Relaxed structures: FeSi2

Biaxial strain was applied to FeSi2 in the (111) plane. Positive strain is tensile. The atoms and the rest of the lattice relaxed, so that the only stress is the imposed one.

FeSi2 (Fm-3m), relaxed in LDA (our DFT code):
{"group": "Fm-3m", "cell": {"a": 5.299}, "sites": [["Fe", "4a", 0, 0, 0], ["Si", "8c", 0.25, 0.25, 0.25]]}

FeSi2 (Fm-3m), relaxed in HSEsol (our DFT code):
{"group": "Fm-3m", "cell": {"a": 5.284}, "sites": [["Fe", "4a", 0, 0, 0], ["Si", "8c", 0.25, 0.25, 0.25]]}

FeSi2 (Fm-3m), -1% biaxial strain in the (111) plane, relaxed in r2SCAN (our DFT code):
{"group": "R-3m", "cell": {"a": 3.741, "c": 9.379}, "sites": [["Fe", "3a", 0, 0, 0], ["Si", "6c", 0, 0, 0.2467]]}

FeSi2 (Fm-3m), -1% biaxial strain in the (111) plane, relaxed in PBEsol (GPAW):
{"group": "R-3m", "cell": {"a": 3.752, "c": 9.419}, "sites": [["Fe", "3a", 0, 0, 0], ["Si", "6c", 0, 0, 0.2465]]}

FeSi2 (Fm-3m), -1% biaxial strain in the (111) plane, relaxed in LDA (our DFT code):
{"group": "R-3m", "cell": {"a": 3.71, "c": 9.308}, "sites": [["Fe", "3a", 0, 0, 0], ["Si", "6c", 0, 0, 0.2467]]}

FeSi2 (Fm-3m), -1% biaxial strain in the (111) plane, relaxed in r2SCAN-L (VASP):
{"group": "R-3m", "cell": {"a": 3.75, "c": 9.413}, "sites": [["Fe", "3a", 0, 0, 0], ["Si", "6c", 0, 0, 0.2463]]}

FeSi2 (Fm-3m), -1% biaxial strain in the (111) plane, relaxed in r2SCAN+rVV10 (VASP):
{"group": "R-3m", "cell": {"a": 3.736, "c": 9.371}, "sites": [["Fe", "3a", 0, 0, 0], ["Si", "6c", 0, 0, 0.2466]]}

FeSi2 (Fm-3m), -1% biaxial strain in the (111) plane, relaxed in HSEsol (our DFT code):
{"group": "R-3m", "cell": {"a": 3.699, "c": 9.332}, "sites": [["Fe", "3a", 0, 0, 0], ["Si", "6c", 0, 0, 0.2449]]}

FeSi2 (Fm-3m), -1% biaxial strain in the (111) plane, relaxed in HSE06 (our DFT code):
{"group": "R-3m", "cell": {"a": 3.721, "c": 9.408}, "sites": [["Fe", "3a", 0, 0, 0], ["Si", "6c", 0, 0, 0.2442]]}

FeSi2 (Fm-3m), -0.5% biaxial strain in the (111) plane, relaxed in r2SCAN (our DFT code):
{"group": "R-3m", "cell": {"a": 3.759, "c": 9.315}, "sites": [["Fe", "3a", 0, 0, 0], ["Si", "6c", 0, 0, 0.2484]]}

FeSi2 (Fm-3m), -0.5% biaxial strain in the (111) plane, relaxed in PBEsol (GPAW):
{"group": "R-3m", "cell": {"a": 3.771, "c": 9.348}, "sites": [["Fe", "3a", 0, 0, 0], ["Si", "6c", 0, 0, 0.2483]]}

FeSi2 (Fm-3m), -0.5% biaxial strain in the (111) plane, relaxed in LDA (our DFT code):
{"group": "R-3m", "cell": {"a": 3.728, "c": 9.24}, "sites": [["Fe", "3a", 0, 0, 0], ["Si", "6c", 0, 0, 0.2484]]}

FeSi2 (Fm-3m), -0.5% biaxial strain in the (111) plane, relaxed in r2SCAN-L (VASP):
{"group": "R-3m", "cell": {"a": 3.769, "c": 9.343}, "sites": [["Fe", "3a", 0, 0, 0], ["Si", "6c", 0, 0, 0.2482]]}

FeSi2 (Fm-3m), -0.5% biaxial strain in the (111) plane, relaxed in r2SCAN+rVV10 (VASP):
{"group": "R-3m", "cell": {"a": 3.755, "c": 9.305}, "sites": [["Fe", "3a", 0, 0, 0], ["Si", "6c", 0, 0, 0.2483]]}

FeSi2 (Fm-3m), -0.5% biaxial strain in the (111) plane, relaxed in HSEsol (our DFT code):
{"group": "R-3m", "cell": {"a": 3.718, "c": 9.257}, "sites": [["Fe", "3a", 0, 0, 0], ["Si", "6c", 0, 0, 0.2468]]}

FeSi2 (Fm-3m), -0.5% biaxial strain in the (111) plane, relaxed in HSE06 (our DFT code):
{"group": "R-3m", "cell": {"a": 3.74, "c": 9.32}, "sites": [["Fe", "3a", 0, 0, 0], ["Si", "6c", 0, 0, 0.2465]]}

FeSi2 (Fm-3m), +0.5% biaxial strain in the (111) plane, relaxed in LDA (our DFT code):
{"group": "R-3m", "cell": {"a": 3.766, "c": 9.121}, "sites": [["Fe", "3a", 0, 0, 0], ["Si", "6c", 0, 0, 0.2515]]}

FeSi2 (Fm-3m), +0.5% biaxial strain in the (111) plane, relaxed in r2SCAN-L (VASP):
{"group": "R-3m", "cell": {"a": 3.807, "c": 9.22}, "sites": [["Fe", "3a", 0, 0, 0], ["Si", "6c", 0, 0, 0.2517]]}

FeSi2 (Fm-3m), +0.5% biaxial strain in the (111) plane, relaxed in r2SCAN+rVV10 (VASP):
{"group": "R-3m", "cell": {"a": 3.792, "c": 9.188}, "sites": [["Fe", "3a", 0, 0, 0], ["Si", "6c", 0, 0, 0.2516]]}

FeSi2 (Fm-3m), +0.5% biaxial strain in the (111) plane, relaxed in HSEsol (our DFT code):
{"group": "R-3m", "cell": {"a": 3.755, "c": 9.073}, "sites": [["Fe", "3a", 0, 0, 0], ["Si", "6c", 0, 0, 0.2523]]}

FeSi2 (Fm-3m), +0.5% biaxial strain in the (111) plane, relaxed in HSE06 (our DFT code):
{"group": "R-3m", "cell": {"a": 3.777, "c": 9.126}, "sites": [["Fe", "3a", 0, 0, 0], ["Si", "6c", 0, 0, 0.2524]]}

FeSi2 (Fm-3m), +1% biaxial strain in the (111) plane, relaxed in LDA (our DFT code):
{"group": "R-3m", "cell": {"a": 3.784, "c": 9.065}, "sites": [["Fe", "3a", 0, 0, 0], ["Si", "6c", 0, 0, 0.2531]]}

FeSi2 (Fm-3m), +1% biaxial strain in the (111) plane, relaxed in r2SCAN-L (VASP):
{"group": "R-3m", "cell": {"a": 3.826, "c": 9.163}, "sites": [["Fe", "3a", 0, 0, 0], ["Si", "6c", 0, 0, 0.2534]]}

FeSi2 (Fm-3m), +1% biaxial strain in the (111) plane, relaxed in r2SCAN+rVV10 (VASP):
{"group": "R-3m", "cell": {"a": 3.811, "c": 9.134}, "sites": [["Fe", "3a", 0, 0, 0], ["Si", "6c", 0, 0, 0.2531]]}

FeSi2 (Fm-3m), +1% biaxial strain in the (111) plane, relaxed in HSEsol (our DFT code):
{"group": "R-3m", "cell": {"a": 3.774, "c": 9.012}, "sites": [["Fe", "3a", 0, 0, 0], ["Si", "6c", 0, 0, 0.2541]]}

FeSi2 (Fm-3m), +1% biaxial strain in the (111) plane, relaxed in HSE06 (our DFT code):
{"group": "R-3m", "cell": {"a": 3.796, "c": 9.059}, "sites": [["Fe", "3a", 0, 0, 0], ["Si", "6c", 0, 0, 0.2544]]}

FeSi2 (Fm-3m), +1% biaxial strain in the (111) plane, other dimensions held, relaxed in r2SCAN (our DFT code):
{"group": "R-3m", "cell": {"a": 3.816, "c": 9.255}, "sites": [["Fe", "3a", 0, 0, 0], ["Si", "6c", 0, 0, 0.2514]]}

FeSi2 (Fm-3m), +1% biaxial strain in the (111) plane, other dimensions held, relaxed in PBEsol (GPAW):
{"group": "R-3m", "cell": {"a": 3.828, "c": 9.284}, "sites": [["Fe", "3a", 0, 0, 0], ["Si", "6c", 0, 0, 0.2514]]}

FeSi2 (Fm-3m), +1% biaxial strain in the (111) plane, other dimensions held, relaxed in LDA (our DFT code):
{"group": "R-3m", "cell": {"a": 3.784, "c": 9.178}, "sites": [["Fe", "3a", 0, 0, 0], ["Si", "6c", 0, 0, 0.2514]]}

FeSi2 (Fm-3m), +1% biaxial strain in the (111) plane, other dimensions held, relaxed in r2SCAN-L (VASP):
{"group": "R-3m", "cell": {"a": 3.826, "c": 9.279}, "sites": [["Fe", "3a", 0, 0, 0], ["Si", "6c", 0, 0, 0.2515]]}

FeSi2 (Fm-3m), +1% biaxial strain in the (111) plane, other dimensions held, relaxed in r2SCAN+rVV10 (VASP):
{"group": "R-3m", "cell": {"a": 3.811, "c": 9.243}, "sites": [["Fe", "3a", 0, 0, 0], ["Si", "6c", 0, 0, 0.2514]]}

FeSi2 (Fm-3m), +1% biaxial strain in the (111) plane, other dimensions held, relaxed in HSEsol (our DFT code):
{"group": "R-3m", "cell": {"a": 3.774, "c": 9.152}, "sites": [["Fe", "3a", 0, 0, 0], ["Si", "6c", 0, 0, 0.2518]]}

FeSi2 (Fm-3m), +1% biaxial strain in the (111) plane, other dimensions held, relaxed in HSE06 (our DFT code):
{"group": "R-3m", "cell": {"a": 3.796, "c": 9.206}, "sites": [["Fe", "3a", 0, 0, 0], ["Si", "6c", 0, 0, 0.2518]]}
